Relaxed structures from a DFT study of SiClF adsorbed on Ni/Si-terminated NiSi(111)

They can include metastable forms and reference structures, such as a clean host or a free molecule. Learned potentials proposed many of the starting structures, and made any amorphous part.

A slab (ClFNi42Si49), relaxed in rev-vdW-DF2 with the first 51 atoms held:
93
Lattice="12.2077 0 0 -3.6401 9.4845 0 0 0 25" pbc="T T F"
Si 10.925 0.632 6
Si 5.643 3.794 6
Si 0.36 6.955 6
Ni 10.224 2.833 6.214
Ni 4.942 5.995 6.214
Ni -0.341 9.156 6.214
Si 5.426 0.475 6.349
Si 0.144 3.637 6.349
Si 7.069 6.798 6.349
Si 1.746 1.488 6.425
Si 8.671 4.65 6.425
Si 3.389 7.811 6.425
Ni 3.874 2.291 6.56
Ni -1.409 5.453 6.56
Ni 5.516 8.614 6.56
Si 8.455 1.331 6.774
Si 3.172 4.492 6.774
Si -2.11 7.654 6.774
Ni 6.365 2.25 7.511
Ni 1.083 5.412 7.511
Ni 8.008 8.573 7.511
Ni -0.119 1.743 7.78
Ni 6.806 4.905 7.78
Ni 1.523 8.066 7.78
Si 9.998 2.662 8.517
Si 4.716 5.824 8.517
Si -0.567 8.985 8.517
Ni 2.372 1.702 8.731
Ni 9.297 4.863 8.731
Ni 4.015 8.025 8.731
Si 6.102 0.357 8.942
Si 4.499 2.505 8.866
Si 0.82 3.518 8.942
Si -0.783 5.667 8.866
Si 7.745 6.68 8.942
Si 6.142 8.828 8.866
Ni 8.229 1.16 9.077
Ni 2.947 4.321 9.077
Ni -2.336 7.483 9.077
Si 0.603 0.2 9.291
Si 7.528 3.361 9.291
Si 2.246 6.522 9.291
Ni 10.721 1.119 10.028
Ni 5.438 4.28 10.028
Ni 0.156 7.441 10.028
Ni 4.236 0.612 10.296
Ni -1.046 3.773 10.296
Ni 5.879 6.934 10.296
Si 2.147 1.531 11.033
Si 9.072 4.692 11.033
Si 3.789 7.854 11.033
Ni 6.734 0.559 11.216
Ni 1.437 3.728 11.234
Ni 8.356 6.886 11.258
Si 8.869 1.355 11.416
Si 3.567 4.502 11.401
Si -1.708 7.659 11.416
Si 5.178 2.364 11.471
Si -0.099 5.53 11.505
Si 6.814 8.7 11.471
Ni 0.379 0.007 11.583
Ni 7.313 3.165 11.571
Ni 2.038 6.355 11.606
Si -0.313 2.23 11.794
Si 6.615 5.382 11.78
Si 1.319 8.561 11.785
Ni 4.48 6.277 12.536
Ni -0.813 9.454 12.538
Ni 9.778 3.148 12.552
Ni 3.292 2.585 12.833
Ni 4.923 8.938 12.821
Ni -1.985 5.776 12.873
Si 6.558 0.287 13.61
Si 1.304 3.468 13.637
Ni 5.736 2.508 13.693
Ni 0.487 5.701 13.745
Si 8.174 6.605 13.667
Ni 7.354 8.836 13.705
Si 0.924 0.031 13.939
Si 7.866 3.18 13.936
Si 9.509 1.228 14.021
Ni -0.487 1.867 13.985
Si 4.224 4.355 13.955
Ni 6.425 5.01 13.959
Si -1.076 7.56 14.048
Ni 1.109 8.198 13.955
Si 2.631 6.431 14.095
Si 4.197 0.905 14.23
Si -1.048 4.079 14.231
Si 5.78 7.255 14.247
Si 4.081 7.129 15.893
Cl 3.692 8.907 16.906
F 4.222 6.039 17.074

A slab (ClFNi42Si49), relaxed in rev-vdW-DF2 with the first 51 atoms held:
93
Lattice="12.2077 0 0 -3.6401 9.4845 0 0 0 25" pbc="T T F"
Si 10.925 0.632 6
Si 5.643 3.794 6
Si 0.36 6.955 6
Ni 10.224 2.833 6.214
Ni 4.942 5.995 6.214
Ni -0.341 9.156 6.214
Si 5.426 0.475 6.349
Si 0.144 3.637 6.349
Si 7.069 6.798 6.349
Si 1.746 1.488 6.425
Si 8.671 4.65 6.425
Si 3.389 7.811 6.425
Ni 3.874 2.291 6.56
Ni -1.409 5.453 6.56
Ni 5.516 8.614 6.56
Si 8.455 1.331 6.774
Si 3.172 4.492 6.774
Si -2.11 7.654 6.774
Ni 6.365 2.25 7.511
Ni 1.083 5.412 7.511
Ni 8.008 8.573 7.511
Ni -0.119 1.743 7.78
Ni 6.806 4.905 7.78
Ni 1.523 8.066 7.78
Si 9.998 2.662 8.517
Si 4.716 5.824 8.517
Si -0.567 8.985 8.517
Ni 2.372 1.702 8.731
Ni 9.297 4.863 8.731
Ni 4.015 8.025 8.731
Si 6.102 0.357 8.942
Si 4.499 2.505 8.866
Si 0.82 3.518 8.942
Si -0.783 5.667 8.866
Si 7.745 6.68 8.942
Si 6.142 8.828 8.866
Ni 8.229 1.16 9.077
Ni 2.947 4.321 9.077
Ni -2.336 7.483 9.077
Si 0.603 0.2 9.291
Si 7.528 3.361 9.291
Si 2.246 6.522 9.291
Ni 10.721 1.119 10.028
Ni 5.438 4.28 10.028
Ni 0.156 7.441 10.028
Ni 4.236 0.612 10.296
Ni -1.046 3.773 10.296
Ni 5.879 6.934 10.296
Si 2.147 1.531 11.033
Si 9.072 4.692 11.033
Si 3.789 7.854 11.033
Ni 6.718 0.566 11.235
Ni 8.376 6.882 11.216
Ni 1.431 3.725 11.26
Si 8.848 1.341 11.399
Si 3.574 4.498 11.416
Si -1.696 7.678 11.415
Si 5.182 2.368 11.503
Si -0.112 5.539 11.471
Si 6.82 8.688 11.47
Ni 0.387 0.004 11.57
Ni 7.319 3.194 11.607
Ni 2.021 6.33 11.584
Si -0.31 2.221 11.778
Si 6.601 5.4 11.788
Si 1.329 8.553 11.794
Ni 9.762 3.116 12.537
Ni 4.47 6.292 12.539
Ni -0.788 9.47 12.551
Ni -2.002 5.777 12.822
Ni 4.933 8.906 12.832
Ni 3.296 2.614 12.874
Si 6.586 0.307 13.639
Si 8.198 6.613 13.606
Ni 5.763 2.538 13.743
Si 1.246 3.442 13.668
Ni 0.428 5.673 13.706
Ni 7.378 8.832 13.693
Si 0.94 0.022 13.935
Si 9.506 1.191 13.95
Si 2.566 6.352 13.939
Ni -0.502 1.849 13.956
Si 4.208 4.399 14.049
Ni 6.395 5.036 13.961
Si -1.054 7.552 14.019
Ni 1.156 8.189 13.985
Si 7.906 3.253 14.085
Si 4.231 0.915 14.232
Si 5.84 7.229 14.23
Si -1.149 4.094 14.252
Si 9.34 3.977 15.881
F 9.001 5.385 16.597
Cl 9.485 2.631 17.452

A slab (ClFNi42Si49), relaxed in rev-vdW-DF2 with the first 51 atoms held:
93
Lattice="12.2077 0 0 -3.6401 9.4845 0 0 0 25" pbc="T T F"
Si 10.925 0.632 6
Si 5.643 3.794 6
Si 0.36 6.955 6
Ni 10.224 2.833 6.214
Ni 4.942 5.995 6.214
Ni -0.341 9.156 6.214
Si 5.426 0.475 6.349
Si 0.144 3.637 6.349
Si 7.069 6.798 6.349
Si 1.746 1.488 6.425
Si 8.671 4.65 6.425
Si 3.389 7.811 6.425
Ni 3.874 2.291 6.56
Ni -1.409 5.453 6.56
Ni 5.516 8.614 6.56
Si 8.455 1.331 6.774
Si 3.172 4.492 6.774
Si -2.11 7.654 6.774
Ni 6.365 2.25 7.511
Ni 1.083 5.412 7.511
Ni 8.008 8.573 7.511
Ni -0.119 1.743 7.78
Ni 6.806 4.905 7.78
Ni 1.523 8.066 7.78
Si 9.998 2.662 8.517
Si 4.716 5.824 8.517
Si -0.567 8.985 8.517
Ni 2.372 1.702 8.731
Ni 9.297 4.863 8.731
Ni 4.015 8.025 8.731
Si 6.102 0.357 8.942
Si 4.499 2.505 8.866
Si 0.82 3.518 8.942
Si -0.783 5.667 8.866
Si 7.745 6.68 8.942
Si 6.142 8.828 8.866
Ni 8.229 1.16 9.077
Ni 2.947 4.321 9.077
Ni -2.336 7.483 9.077
Si 0.603 0.2 9.291
Si 7.528 3.361 9.291
Si 2.246 6.522 9.291
Ni 10.721 1.119 10.028
Ni 5.438 4.28 10.028
Ni 0.156 7.441 10.028
Ni 4.236 0.612 10.296
Ni -1.046 3.773 10.296
Ni 5.879 6.934 10.296
Si 2.147 1.531 11.033
Si 9.072 4.692 11.033
Si 3.789 7.854 11.033
Ni 8.38 6.888 11.208
Ni 6.702 0.553 11.281
Ni 1.43 3.726 11.314
Si 8.859 1.321 11.419
Si 5.203 2.389 11.397
Si 3.577 4.507 11.436
Si -1.691 7.666 11.431
Si -0.095 5.533 11.492
Si 6.812 8.681 11.507
Ni 0.384 -0.001 11.582
Ni 7.33 3.164 11.575
Ni 2.039 6.33 11.586
Si -0.341 2.204 11.78
Si 6.644 5.398 11.782
Si 1.298 8.532 11.77
Ni 9.778 3.13 12.521
Ni 4.523 6.291 12.547
Ni -0.839 9.461 12.618
Ni 3.34 2.561 12.733
Ni -1.963 5.753 12.87
Ni 4.912 8.919 12.87
Ni 5.773 2.491 13.622
Si 8.217 6.633 13.61
Si 6.513 0.265 13.667
Si 1.289 3.185 13.684
Ni 0.574 5.658 13.744
Ni 7.323 8.832 13.749
Si 2.708 6.867 13.831
Si 7.897 3.184 13.941
Si 0.877 0.033 13.973
Si 9.467 1.231 14.04
Ni -0.549 1.837 13.986
Si 4.378 4.301 14.005
Ni 6.509 5.016 13.975
Si -1.104 7.53 14.03
Ni 1.026 8.286 13.954
Si -1.07 4.059 14.196
Si 4.136 1.033 14.265
Si 5.829 7.189 14.31
Si 2.339 4.821 15.086
Cl 3.586 1.205 16.281
F 2.173 4.807 16.688

A slab (ClFNi42Si49), relaxed in rev-vdW-DF2 with the first 51 atoms held:
93
Lattice="12.2077 0 0 -3.6401 9.4845 0 0 0 25" pbc="T T F"
Si 10.925 0.632 6
Si 5.643 3.794 6
Si 0.36 6.955 6
Ni 10.224 2.833 6.214
Ni 4.942 5.995 6.214
Ni -0.341 9.156 6.214
Si 5.426 0.475 6.349
Si 0.144 3.637 6.349
Si 7.069 6.798 6.349
Si 1.746 1.488 6.425
Si 8.671 4.65 6.425
Si 3.389 7.811 6.425
Ni 3.874 2.291 6.56
Ni -1.409 5.453 6.56
Ni 5.516 8.614 6.56
Si 8.455 1.331 6.774
Si 3.172 4.492 6.774
Si -2.11 7.654 6.774
Ni 6.365 2.25 7.511
Ni 1.083 5.412 7.511
Ni 8.008 8.573 7.511
Ni -0.119 1.743 7.78
Ni 6.806 4.905 7.78
Ni 1.523 8.066 7.78
Si 9.998 2.662 8.517
Si 4.716 5.824 8.517
Si -0.567 8.985 8.517
Ni 2.372 1.702 8.731
Ni 9.297 4.863 8.731
Ni 4.015 8.025 8.731
Si 6.102 0.357 8.942
Si 4.499 2.505 8.866
Si 0.82 3.518 8.942
Si -0.783 5.667 8.866
Si 7.745 6.68 8.942
Si 6.142 8.828 8.866
Ni 8.229 1.16 9.077
Ni 2.947 4.321 9.077
Ni -2.336 7.483 9.077
Si 0.603 0.2 9.291
Si 7.528 3.361 9.291
Si 2.246 6.522 9.291
Ni 10.721 1.119 10.028
Ni 5.438 4.28 10.028
Ni 0.156 7.441 10.028
Ni 4.236 0.612 10.296
Ni -1.046 3.773 10.296
Ni 5.879 6.934 10.296
Si 2.147 1.531 11.033
Si 9.072 4.692 11.033
Si 3.789 7.854 11.033
Ni 6.714 0.562 11.249
Ni 1.441 3.72 11.234
Ni 8.354 6.883 11.235
Si 8.85 1.359 11.405
Si 3.576 4.514 11.408
Si -1.71 7.654 11.419
Si 5.157 2.372 11.454
Si -0.115 5.532 11.495
Si 6.811 8.704 11.463
Ni 0.379 0.001 11.582
Ni 7.295 3.189 11.593
Ni 2.032 6.328 11.587
Si -0.312 2.224 11.787
Si 6.597 5.396 11.794
Si 1.315 8.54 11.797
Ni 9.78 3.131 12.528
Ni -0.801 9.449 12.533
Ni 4.495 6.297 12.586
Ni 4.92 8.961 12.819
Ni 3.29 2.601 12.86
Ni -2.012 5.772 12.865
Si 6.547 0.217 13.648
Si 1.274 3.432 13.637
Si 8.145 6.605 13.613
Ni 5.742 2.435 13.656
Ni 0.449 5.664 13.72
Ni 7.362 8.837 13.692
Si 0.934 0.012 13.942
Si 7.88 3.097 13.941
Si 9.526 1.226 14.031
Ni -0.484 1.847 13.976
Si 4.243 4.367 13.959
Ni 6.46 4.906 14.019
Si 2.583 6.37 13.965
Si -1.078 7.548 14.038
Ni 1.127 8.158 13.987
Si 4.192 0.878 14.22
Si -1.084 4.057 14.225
Si 5.73 7.369 14.288
Si 6.067 5.849 16.02
F 4.87 5.447 17.023
Cl 7.664 6.248 17.276

A slab (ClFNi42Si49), relaxed in rev-vdW-DF2 with the first 51 atoms held:
93
Lattice="12.2077 0 0 -3.6401 9.4845 0 0 0 25" pbc="T T F"
Si 10.925 0.632 6
Si 5.643 3.794 6
Si 0.36 6.955 6
Ni 10.224 2.833 6.214
Ni 4.942 5.995 6.214
Ni -0.341 9.156 6.214
Si 5.426 0.475 6.349
Si 0.144 3.637 6.349
Si 7.069 6.798 6.349
Si 1.746 1.488 6.425
Si 8.671 4.65 6.425
Si 3.389 7.811 6.425
Ni 3.874 2.291 6.56
Ni -1.409 5.453 6.56
Ni 5.516 8.614 6.56
Si 8.455 1.331 6.774
Si 3.172 4.492 6.774
Si -2.11 7.654 6.774
Ni 6.365 2.25 7.511
Ni 1.083 5.412 7.511
Ni 8.008 8.573 7.511
Ni -0.119 1.743 7.78
Ni 6.806 4.905 7.78
Ni 1.523 8.066 7.78
Si 9.998 2.662 8.517
Si 4.716 5.824 8.517
Si -0.567 8.985 8.517
Ni 2.372 1.702 8.731
Ni 9.297 4.863 8.731
Ni 4.015 8.025 8.731
Si 6.102 0.357 8.942
Si 4.499 2.505 8.866
Si 0.82 3.518 8.942
Si -0.783 5.667 8.866
Si 7.745 6.68 8.942
Si 6.142 8.828 8.866
Ni 8.229 1.16 9.077
Ni 2.947 4.321 9.077
Ni -2.336 7.483 9.077
Si 0.603 0.2 9.291
Si 7.528 3.361 9.291
Si 2.246 6.522 9.291
Ni 10.721 1.119 10.028
Ni 5.438 4.28 10.028
Ni 0.156 7.441 10.028
Ni 4.236 0.612 10.296
Ni -1.046 3.773 10.296
Ni 5.879 6.934 10.296
Si 2.147 1.531 11.033
Si 9.072 4.692 11.033
Si 3.789 7.854 11.033
Ni 6.729 0.554 11.225
Ni 1.434 3.707 11.23
Si 8.861 1.342 11.419
Si 3.577 4.468 11.412
Si -0.075 5.536 11.442
Ni 8.327 6.9 11.427
Si -1.704 7.656 11.399
Si 6.812 8.728 11.429
Si 5.163 2.361 11.467
Ni 0.398 -0.001 11.556
Ni 7.302 3.158 11.579
Ni 2.045 6.315 11.567
Si -0.329 2.212 11.79
Si 6.615 5.352 11.82
Si 1.344 8.541 11.784
Ni 4.481 6.26 12.525
Ni -0.789 9.443 12.548
Ni 9.744 3.128 12.561
Ni 3.28 2.578 12.844
Ni -1.955 5.719 12.75
Ni 4.959 8.92 12.849
Si 6.564 0.235 13.631
Si 1.286 3.426 13.636
Ni 5.694 2.434 13.683
Ni 0.476 5.66 13.678
Ni 7.429 8.883 13.658
Si 0.99 0.245 13.877
Si 7.811 3.083 13.94
Si 2.608 6.355 13.924
Si 6.076 7.12 13.899
Ni -0.542 1.902 13.993
Ni 6.345 4.858 14.049
Si 8.835 7.135 14.038
Si -0.969 7.512 13.978
Ni 1.184 8.154 13.98
Si 9.489 1.218 14.051
Si 4.155 4.335 14.063
Si -1.071 4.091 14.181
Si 4.189 0.86 14.259
Si 7.901 5.572 15.522
F 9.036 4.631 16.237
Cl 7.068 6.49 17.209
